Relaxed structures from a DFT study of Ti(CH3)(NH3)Cp2 adsorbed on N/Ti-terminated TiN(100)

They can include metastable forms and reference structures, such as a clean host or a free molecule. Learned potentials proposed many of the starting structures, and made any amorphous part.

A slab (C11H16N61Ti61, net moment 0.9 μB), relaxed in rev-vdW-DF2 with the first 60 atoms held:
149
Lattice="12.3329 0 0 -5.8037 10.882 0 0 0 27.5" pbc="T T F"
N 0.01 0 6
Ti 7.627 0.363 6
N 2.912 0.726 6
Ti 10.529 1.088 6
N 5.814 1.451 6
Ti 1.098 1.814 6
N 8.716 2.176 6
Ti 4 2.539 6
N -0.715 2.902 6
Ti 6.902 3.265 6
N 2.186 3.627 6
Ti 9.804 3.99 6
N 5.088 4.353 6
Ti 0.373 4.715 6
N 7.99 5.078 6
Ti 3.275 5.441 6
N -1.441 5.804 6
Ti 6.177 6.167 6
N 1.461 6.529 6
Ti -3.255 6.892 6
N 4.363 7.255 6
Ti -0.353 7.617 6
N 7.265 7.98 6
Ti 2.549 8.343 6
N -2.166 8.706 6
Ti 5.451 9.068 6
N 0.736 9.431 6
Ti -3.98 9.794 6
N 3.637 10.156 6
Ti -1.078 10.519 6
Ti 0.01 0 8.115
N 7.627 0.363 8.115
Ti 2.912 0.726 8.115
N 10.529 1.088 8.115
Ti 5.814 1.451 8.115
N 1.098 1.814 8.115
Ti 8.716 2.176 8.115
N 4 2.539 8.115
Ti -0.715 2.902 8.115
N 6.902 3.265 8.115
Ti 2.186 3.627 8.115
N 9.804 3.99 8.115
Ti 5.088 4.353 8.115
N 0.373 4.715 8.115
Ti 7.99 5.078 8.115
N 3.275 5.441 8.115
Ti -1.441 5.804 8.115
N 6.177 6.167 8.115
Ti 1.461 6.529 8.115
N -3.255 6.892 8.115
Ti 4.363 7.255 8.115
N -0.353 7.617 8.115
Ti 7.265 7.98 8.115
N 2.549 8.343 8.115
Ti -2.166 8.706 8.115
N 5.451 9.068 8.115
Ti 0.736 9.431 8.115
N -3.98 9.794 8.115
Ti 3.637 10.156 8.115
N -1.078 10.519 8.115
Ti 7.627 0.362 10.223
N 2.91 0.726 10.247
Ti 10.53 1.089 10.223
N 5.814 1.45 10.246
Ti 1.098 1.813 10.219
N 8.716 2.176 10.247
Ti 3.999 2.537 10.224
N -0.713 2.9 10.246
Ti 6.902 3.264 10.226
N 2.188 3.631 10.246
Ti 9.808 3.988 10.222
N 5.088 4.352 10.241
Ti 0.371 4.714 10.223
N 7.989 5.079 10.242
Ti 3.282 5.456 10.233
N -1.44 5.804 10.246
Ti 6.165 6.174 10.239
N 1.46 6.53 10.247
Ti -3.253 6.892 10.224
N 4.363 7.256 10.249
Ti -0.353 7.618 10.223
N 7.265 7.981 10.245
Ti 2.562 8.336 10.229
N -2.166 8.706 10.247
Ti 5.442 9.055 10.23
N 0.738 9.43 10.248
Ti -3.979 9.796 10.223
N 3.637 10.157 10.248
Ti -1.082 10.521 10.222
N -5.796 10.879 10.248
Ti 0.009 0.003 12.24
Ti 2.911 0.725 12.242
Ti 5.815 1.446 12.241
Ti 8.717 2.173 12.242
Ti -0.716 2.902 12.241
Ti 2.182 3.623 12.238
Ti 5.083 4.341 12.228
Ti 8.003 5.073 12.229
Ti -1.438 5.804 12.241
Ti 1.456 6.53 12.239
Ti 7.271 7.989 12.234
Ti -2.164 8.707 12.242
Ti 0.737 9.431 12.24
Ti 3.636 10.159 12.242
Ti 4.357 7.265 12.306
N 7.627 0.363 12.395
N 10.529 1.089 12.394
N 1.098 1.814 12.391
N 4 2.538 12.395
N 6.902 3.264 12.409
N 9.805 3.99 12.397
N 0.373 4.715 12.396
N 3.267 5.429 12.378
N 6.186 6.16 12.404
N -3.254 6.892 12.403
N -0.353 7.618 12.395
N 2.541 8.348 12.383
N 5.458 9.079 12.379
N -3.979 9.794 12.396
N -1.078 10.519 12.394
H 4.34 6.466 14.347
H 6.549 5.831 14.468
H 5.108 8.043 14.855
H 5.007 3.511 15.11
H 2.792 5.022 15.132
C 4.397 7.249 15.128
H 3.394 7.686 15.26
N 6.854 5.665 15.448
H 7.197 4.7 15.498
H 7.663 6.274 15.603
C 4.534 3.933 15.998
C 3.357 4.713 16.009
H 7.003 8.499 16.533
Ti 5.158 6.098 16.892
C 4.986 3.779 17.34
C 6.457 8.025 17.346
H 4.483 9.075 17.266
C 3.069 5.06 17.352
H 5.849 3.204 17.669
H 2.228 5.661 17.689
C 5.126 8.336 17.733
C 4.064 4.463 18.176
H 7.926 6.537 18.176
C 6.937 6.989 18.198
C 4.778 7.487 18.806
C 5.896 6.655 19.095
H 4.102 4.513 19.259
H 3.815 7.459 19.311
H 5.947 5.894 19.867

A slab (C11H16N61Ti61, net moment 0.9 μB), relaxed in rev-vdW-DF2 with the first 60 atoms held:
149
Lattice="12.3329 0 0 -5.8037 10.882 0 0 0 27.5" pbc="T T F"
N 0.01 0 6
Ti 7.627 0.363 6
N 2.912 0.726 6
Ti 10.529 1.088 6
N 5.814 1.451 6
Ti 1.098 1.814 6
N 8.716 2.176 6
Ti 4 2.539 6
N -0.715 2.902 6
Ti 6.902 3.265 6
N 2.186 3.627 6
Ti 9.804 3.99 6
N 5.088 4.353 6
Ti 0.373 4.715 6
N 7.99 5.078 6
Ti 3.275 5.441 6
N -1.441 5.804 6
Ti 6.177 6.167 6
N 1.461 6.529 6
Ti -3.255 6.892 6
N 4.363 7.255 6
Ti -0.353 7.617 6
N 7.265 7.98 6
Ti 2.549 8.343 6
N -2.166 8.706 6
Ti 5.451 9.068 6
N 0.736 9.431 6
Ti -3.98 9.794 6
N 3.637 10.156 6
Ti -1.078 10.519 6
Ti 0.01 0 8.115
N 7.627 0.363 8.115
Ti 2.912 0.726 8.115
N 10.529 1.088 8.115
Ti 5.814 1.451 8.115
N 1.098 1.814 8.115
Ti 8.716 2.176 8.115
N 4 2.539 8.115
Ti -0.715 2.902 8.115
N 6.902 3.265 8.115
Ti 2.186 3.627 8.115
N 9.804 3.99 8.115
Ti 5.088 4.353 8.115
N 0.373 4.715 8.115
Ti 7.99 5.078 8.115
N 3.275 5.441 8.115
Ti -1.441 5.804 8.115
N 6.177 6.167 8.115
Ti 1.461 6.529 8.115
N -3.255 6.892 8.115
Ti 4.363 7.255 8.115
N -0.353 7.617 8.115
Ti 7.265 7.98 8.115
N 2.549 8.343 8.115
Ti -2.166 8.706 8.115
N 5.451 9.068 8.115
Ti 0.736 9.431 8.115
N -3.98 9.794 8.115
Ti 3.637 10.156 8.115
N -1.078 10.519 8.115
Ti 7.629 0.364 10.226
N 2.911 0.726 10.246
Ti 10.526 1.091 10.221
N 5.812 1.448 10.242
Ti 1.097 1.815 10.222
N 8.714 2.178 10.247
Ti 4.001 2.542 10.224
N -0.716 2.902 10.246
Ti 6.903 3.265 10.22
N 2.187 3.628 10.247
Ti 9.803 3.989 10.223
N 5.091 4.353 10.246
Ti 0.374 4.715 10.224
N 7.993 5.082 10.249
Ti 3.279 5.439 10.222
N -1.441 5.803 10.247
Ti 6.176 6.166 10.224
N 1.459 6.53 10.245
Ti -3.247 6.907 10.232
N 4.364 7.254 10.246
Ti -0.366 7.623 10.232
N 7.264 7.98 10.248
Ti 2.55 8.342 10.223
N -2.168 8.705 10.249
Ti 5.45 9.068 10.223
N 0.736 9.43 10.24
Ti -3.969 9.785 10.228
N 3.638 10.157 10.246
Ti -1.087 10.505 10.24
N -5.792 10.881 10.247
Ti 0.007 0 12.239
Ti 2.902 0.732 12.235
Ti 5.819 1.462 12.23
Ti 8.718 2.178 12.242
Ti -0.715 2.901 12.242
Ti 2.187 3.629 12.242
Ti 5.088 4.356 12.241
Ti 7.99 5.079 12.241
Ti -1.44 5.799 12.239
Ti 1.466 6.524 12.237
Ti 4.363 7.255 12.242
Ti 7.261 7.98 12.242
Ti 0.747 9.424 12.227
Ti 3.641 10.158 12.24
Ti -2.177 8.7 12.307
N 7.627 0.362 12.409
N 10.529 1.089 12.394
N 1.098 1.814 12.396
N 4.001 2.539 12.403
N 6.902 3.266 12.396
N 9.804 3.989 12.395
N 0.374 4.715 12.396
N 3.276 5.441 12.393
N 6.176 6.167 12.394
N -3.26 6.883 12.383
N -0.341 7.61 12.379
N 2.55 8.342 12.394
N 5.45 9.069 12.394
N -3.991 9.8 12.38
N -1.072 10.528 12.402
H -1.364 8.645 14.348
H -0.715 10.867 14.463
H -2.916 9.478 14.836
C -2.151 8.739 15.12
H 1.56 9.187 15.073
H -0.014 7.019 15.198
H -2.629 7.755 15.258
N 5.304 0.276 15.437
H 6.288 0.562 15.454
H 4.748 1.117 15.617
C 0.326 7.604 16.049
C 1.138 8.759 15.984
H 2.478 0.517 16.506
Ti -0.988 9.478 16.888
H -3.99 8.9 17.235
C 1.33 9.251 17.308
C -2.877 10.838 17.324
C -0.003 7.373 17.406
H 1.935 10.108 17.598
C -3.234 9.519 17.708
H -0.62 6.56 17.783
C 3.97 0.403 18.184
H 4.453 1.378 18.166
C 0.635 8.378 18.185
C -2.405 9.143 18.788
C -1.541 10.234 19.083
H -2.414 8.181 19.295
H 0.606 8.454 19.268
H -0.788 10.263 19.866

A slab (C11H16N61Ti61, net moment 0.9 μB), relaxed in rev-vdW-DF2 with the first 60 atoms held:
149
Lattice="12.3329 0 0 -5.8037 10.882 0 0 0 27.5" pbc="T T F"
N 0.01 0 6
Ti 7.627 0.363 6
N 2.912 0.726 6
Ti 10.529 1.088 6
N 5.814 1.451 6
Ti 1.098 1.814 6
N 8.716 2.176 6
Ti 4 2.539 6
N -0.715 2.902 6
Ti 6.902 3.265 6
N 2.186 3.627 6
Ti 9.804 3.99 6
N 5.088 4.353 6
Ti 0.373 4.715 6
N 7.99 5.078 6
Ti 3.275 5.441 6
N -1.441 5.804 6
Ti 6.177 6.167 6
N 1.461 6.529 6
Ti -3.255 6.892 6
N 4.363 7.255 6
Ti -0.353 7.617 6
N 7.265 7.98 6
Ti 2.549 8.343 6
N -2.166 8.706 6
Ti 5.451 9.068 6
N 0.736 9.431 6
Ti -3.98 9.794 6
N 3.637 10.156 6
Ti -1.078 10.519 6
Ti 0.01 0 8.115
N 7.627 0.363 8.115
Ti 2.912 0.726 8.115
N 10.529 1.088 8.115
Ti 5.814 1.451 8.115
N 1.098 1.814 8.115
Ti 8.716 2.176 8.115
N 4 2.539 8.115
Ti -0.715 2.902 8.115
N 6.902 3.265 8.115
Ti 2.186 3.627 8.115
N 9.804 3.99 8.115
Ti 5.088 4.353 8.115
N 0.373 4.715 8.115
Ti 7.99 5.078 8.115
N 3.275 5.441 8.115
Ti -1.441 5.804 8.115
N 6.177 6.167 8.115
Ti 1.461 6.529 8.115
N -3.255 6.892 8.115
Ti 4.363 7.255 8.115
N -0.353 7.617 8.115
Ti 7.265 7.98 8.115
N 2.549 8.343 8.115
Ti -2.166 8.706 8.115
N 5.451 9.068 8.115
Ti 0.736 9.431 8.115
N -3.98 9.794 8.115
Ti 3.637 10.156 8.115
N -1.078 10.519 8.115
N 0.011 0 10.24
Ti 7.626 0.361 10.224
N 2.911 0.727 10.246
Ti 10.537 1.102 10.24
N 5.814 1.45 10.247
Ti 1.086 1.823 10.232
N 8.715 2.177 10.245
Ti 4.001 2.539 10.224
N -0.716 2.903 10.249
Ti 6.9 3.265 10.222
N 2.187 3.628 10.247
Ti 9.816 3.985 10.228
N 5.088 4.353 10.246
Ti 0.364 4.702 10.232
N 7.992 5.078 10.247
Ti 3.275 5.442 10.223
N -1.441 5.804 10.248
Ti 6.172 6.168 10.221
N 1.459 6.525 10.249
Ti -3.255 6.893 10.223
N 4.361 7.255 10.247
Ti -0.352 7.618 10.224
N 7.264 7.979 10.246
Ti 2.549 8.342 10.22
N -2.166 8.705 10.247
Ti 5.451 9.067 10.227
N 0.737 9.429 10.246
Ti -3.979 9.793 10.223
N 3.639 10.16 10.242
Ti -1.075 10.517 10.222
Ti 2.918 0.724 12.237
Ti 5.812 1.45 12.242
Ti 8.705 2.183 12.234
Ti 2.191 3.629 12.239
Ti 5.09 4.353 12.242
Ti 7.989 5.081 12.239
Ti -1.442 5.807 12.243
Ti 1.461 6.529 12.241
Ti 4.363 7.252 12.242
Ti 7.265 7.976 12.24
Ti -2.167 8.705 12.242
Ti 0.733 9.43 12.241
Ti 3.629 10.147 12.23
Ti -5.782 10.875 12.228
Ti -0.715 2.914 12.307
N 7.628 0.362 12.403
N 10.524 1.079 12.402
N 1.111 1.807 12.38
N 4.001 2.539 12.396
N 6.901 3.265 12.396
N 9.793 3.996 12.38
N 0.378 4.724 12.382
N 3.275 5.441 12.395
N 6.176 6.166 12.394
N -3.256 6.893 12.394
N -0.353 7.618 12.394
N 2.548 8.342 12.396
N 5.451 9.069 12.409
N -3.979 9.793 12.394
N -1.078 10.519 12.393
H -0.293 2.219 14.353
H 10.359 0.614 14.466
H 10.585 3.214 14.838
H -5.25 10.286 15.035
C -0.741 2.874 15.126
H 1.776 1.787 15.229
H -0.088 3.75 15.266
N 10.188 0.302 15.442
H 4.571 10.177 15.471
H 9.185 0.421 15.612
C -5.063 10.834 15.96
C 1.403 1.196 16.062
H 8.685 2.695 16.523
Ti 11.466 1.498 16.891
H -1.727 4.436 17.23
C 9.395 2.558 17.337
C -5.422 10.404 17.271
C 1.454 1.558 17.429
H 6.418 9.471 17.535
C 10.406 3.482 17.709
H 1.897 2.465 17.832
C 0.841 0.513 18.178
H 8.837 0.554 18.194
C 9.483 1.429 18.201
C -1.204 2.924 18.787
C 10.558 1.657 19.092
H 0.756 0.475 19.259
H -0.35 3.376 19.285
H 10.882 0.98 19.877

A slab (C11H16N61Ti61, net moment 0.9 μB), relaxed in rev-vdW-DF2 with the first 60 atoms held:
149
Lattice="12.3329 0 0 -5.8037 10.882 0 0 0 27.5" pbc="T T F"
N 0.01 0 6
Ti 7.627 0.363 6
N 2.912 0.726 6
Ti 10.529 1.088 6
N 5.814 1.451 6
Ti 1.098 1.814 6
N 8.716 2.176 6
Ti 4 2.539 6
N -0.715 2.902 6
Ti 6.902 3.265 6
N 2.186 3.627 6
Ti 9.804 3.99 6
N 5.088 4.353 6
Ti 0.373 4.715 6
N 7.99 5.078 6
Ti 3.275 5.441 6
N -1.441 5.804 6
Ti 6.177 6.167 6
N 1.461 6.529 6
Ti -3.255 6.892 6
N 4.363 7.255 6
Ti -0.353 7.617 6
N 7.265 7.98 6
Ti 2.549 8.343 6
N -2.166 8.706 6
Ti 5.451 9.068 6
N 0.736 9.431 6
Ti -3.98 9.794 6
N 3.637 10.156 6
Ti -1.078 10.519 6
Ti 0.01 0 8.115
N 7.627 0.363 8.115
Ti 2.912 0.726 8.115
N 10.529 1.088 8.115
Ti 5.814 1.451 8.115
N 1.098 1.814 8.115
Ti 8.716 2.176 8.115
N 4 2.539 8.115
Ti -0.715 2.902 8.115
N 6.902 3.265 8.115
Ti 2.186 3.627 8.115
N 9.804 3.99 8.115
Ti 5.088 4.353 8.115
N 0.373 4.715 8.115
Ti 7.99 5.078 8.115
N 3.275 5.441 8.115
Ti -1.441 5.804 8.115
N 6.177 6.167 8.115
Ti 1.461 6.529 8.115
N -3.255 6.892 8.115
Ti 4.363 7.255 8.115
N -0.353 7.617 8.115
Ti 7.265 7.98 8.115
N 2.549 8.343 8.115
Ti -2.166 8.706 8.115
N 5.451 9.068 8.115
Ti 0.736 9.431 8.115
N -3.98 9.794 8.115
Ti 3.637 10.156 8.115
N -1.078 10.519 8.115
N 0.011 -0.001 10.247
Ti 7.614 0.369 10.232
N 2.911 0.725 10.248
Ti 10.531 1.087 10.223
N 5.812 1.451 10.249
Ti 1.097 1.813 10.223
N 8.716 2.175 10.24
Ti 4.011 2.531 10.228
N -0.715 2.902 10.246
Ti 6.893 3.251 10.239
N 2.188 3.626 10.247
Ti 9.805 3.991 10.226
N 5.087 4.353 10.246
Ti 0.37 4.718 10.221
N 7.988 5.076 10.242
Ti 3.273 5.442 10.222
N -1.442 5.806 10.247
Ti 6.177 6.169 10.224
N 1.461 6.529 10.246
Ti -3.254 6.892 10.22
N 4.363 7.255 10.247
Ti -0.353 7.617 10.223
N 7.267 7.98 10.246
Ti 2.55 8.342 10.224
N -2.164 8.71 10.249
Ti 5.455 9.066 10.221
N 0.735 9.43 10.247
Ti -3.98 9.793 10.224
N 3.636 10.157 10.246
Ti -1.07 10.534 10.232
Ti 0.01 0 12.242
Ti 2.909 0.726 12.242
Ti 8.727 2.169 12.226
Ti -0.712 2.904 12.241
Ti 2.183 3.627 12.239
Ti 5.078 4.359 12.235
Ti 7.995 5.09 12.23
Ti -1.439 5.805 12.241
Ti 1.462 6.528 12.242
Ti 4.363 7.256 12.242
Ti 7.265 7.983 12.241
Ti -2.166 8.706 12.241
Ti 0.736 9.426 12.239
Ti 3.642 10.151 12.237
Ti 5.803 1.446 12.308
N 7.639 0.355 12.38
N 10.53 1.088 12.396
N 1.097 1.815 12.394
N 3.989 2.546 12.379
N 6.908 3.274 12.401
N 9.803 3.99 12.409
N 0.373 4.716 12.394
N 3.274 5.442 12.396
N 6.177 6.167 12.403
N -3.254 6.893 12.396
N -0.353 7.617 12.394
N 2.55 8.342 12.396
N 5.452 9.068 12.393
N -3.981 9.794 12.394
N -1.083 10.51 12.383
H 6.618 1.375 14.353
H 7.298 3.602 14.459
H 5.092 2.27 14.815
C 5.827 1.507 15.116
H 9.538 1.798 15.093
H 2.078 10.579 15.25
H 5.312 0.544 15.262
N 7.561 3.875 15.427
H 8.562 4.096 15.412
H 7.067 4.75 15.625
C 9.096 1.405 16.01
C 8.238 0.286 16.092
H 4.748 4.244 16.456
Ti 6.998 2.227 16.887
H 3.968 1.78 17.191
C 9.302 1.913 17.326
C 5.16 3.67 17.284
C 7.893 0.092 17.451
H 9.94 2.749 17.604
C 4.742 2.37 17.672
H 1.438 10.194 17.838
H 6.731 5.033 18.142
C 8.567 1.086 18.215
C 6.208 4.08 18.158
C 5.537 1.968 18.768
C 6.442 3.024 19.069
H 5.479 1.011 19.28
H 8.536 1.183 19.296
H 7.182 3.027 19.863
